Relaxed structures from a DFT study of an ordered monolayer of the amine C18H39N (R-NH2 → RNH2*, R = octadecyl) on bare Cu2O(111)

They can include metastable forms, forms that only their symmetry keeps from distorting, and reference structures, such as a clean host or a free molecule. Many lattices were held, and may come from another functional. Learned potentials proposed many of the starting structures, and made any amorphous part.

A slab (16 Cu and 8 O atoms), relaxed in rev-vdW-DF2 with the first 12 atoms held:
24
Lattice="2.9912 -5.1809 0 2.9912 5.1809 0 0 0 54" pbc="T T F"
O 3.5 1.739 1
Cu 1.951 -2.578 1.627
Cu 3.378 0.077 1.687
Cu 2.124 2.662 1.716
O 3.496 -1.709 2.111
Cu 0.98 -0.497 2.224
O 2.842 -4.786 3.472
Cu 3.041 -1.505 3.914
Cu 1.334 1.229 4.211
Cu 4.325 1.218 4.158
Cu 2.772 3.872 4.252
O 2.842 2.11 4.836
O 2.737 -1.411 5.761
Cu 4.251 -0.551 6.439
Cu 1.236 -0.494 6.391
Cu 2.762 -3.126 6.505
Cu 2.75 1.831 6.69
O 5.721 0.328 7.192
O 2.7 1.322 8.511
Cu 2.883 4.135 8.51
Cu 4.199 -2.871 9.02
Cu 2.61 -0.48 8.995
Cu 4.218 2.224 9.087
O 2.702 -2.136 9.752
